Relaxed point defects in Ca2GeO4 (I4/mmm)

Each is one defect in a periodic cell, named by the atoms that it adds and removes. Nearby atoms may have rearranged, and its site needn't be the most stable one. Unless it was free, the lattice is the bulk crystal's, which may come from another functional.

Ge in place of one Ca atom (Ca17Ge10O36, charge +1, atomic moments summing to 0.9 μB), loosely relaxed in r2SCAN:
63
Lattice="-5.5954 -5.5954 -5.8535 -5.5954 5.5954 -5.8535 5.5954 -5.5954 -5.8535" pbc="T T T"
Ge -5.595 -5.594 -17.527
O -3.48 -7.702 -13.624
O -7.701 -3.481 -13.623
O -3.486 -3.484 -13.622
Ca -1.819 -9.369 -13.43
Ca -1.838 -5.596 -13.411
Ca -5.596 -1.838 -13.411
Ca -1.821 -1.821 -13.429
Ge -5.595 -5.594 -13.251
O -3.834 -5.594 -12.092
O -5.595 -3.832 -12.088
Ge -3.704 -3.704 -11.774
Ge 0 -7.451 -11.655
Ge 0 -3.74 -11.658
Ge -7.45 0 -11.656
Ge -3.741 0 -11.657
O -1.866 -7.416 -11.569
O -1.865 -3.776 -11.571
O -7.418 -1.866 -11.568
O -3.773 -1.865 -11.57
O 0.001 -9.352 -11.483
O 0 -1.838 -11.49
O -9.352 0.002 -11.486
O -1.839 0.002 -11.487
Ca -5.595 -5.594 -10.018
Ca -1.866 -5.595 -9.946
O -3.901 -3.9 -9.908
Ca -5.595 -1.863 -9.947
Ca -1.879 -1.881 -9.948
O 0.002 -7.305 -9.772
O 0.001 -3.881 -9.772
O -7.309 0.004 -9.771
O -3.881 0.004 -9.772
O -0.002 -0.006 -9.374
O -2.112 -2.111 -7.771
O -2.053 -5.595 -7.679
O 2.054 -5.595 -7.68
O -5.595 -2.05 -7.679
O -5.596 2.052 -7.68
Ca -3.776 -3.775 -7.576
Ca -0.001 -3.761 -7.557
Ca -3.76 -0.001 -7.557
Ca -3.774 3.774 -7.576
O 0.001 -1.758 -6.247
O -1.76 0.001 -6.244
O 0 -5.598 -6.026
O -5.596 0 -6.025
Ge -1.89 -1.889 -5.925
Ge 1.89 -1.89 -5.923
Ge -1.891 1.891 -5.922
O -1.817 -3.729 -5.721
O 1.817 -3.729 -5.723
O -3.729 -1.819 -5.72
O -3.73 1.818 -5.723
Ca -3.712 -3.713 -4.094
Ca 0.001 -3.731 -4.093
Ca 3.713 -3.713 -4.095
O -1.694 -1.696 -4.058
O 1.692 -1.698 -4.056
Ca -3.728 0.001 -4.093
O -1.697 1.693 -4.056
Ca -3.715 3.713 -4.094
O 0 0.001 -1.823
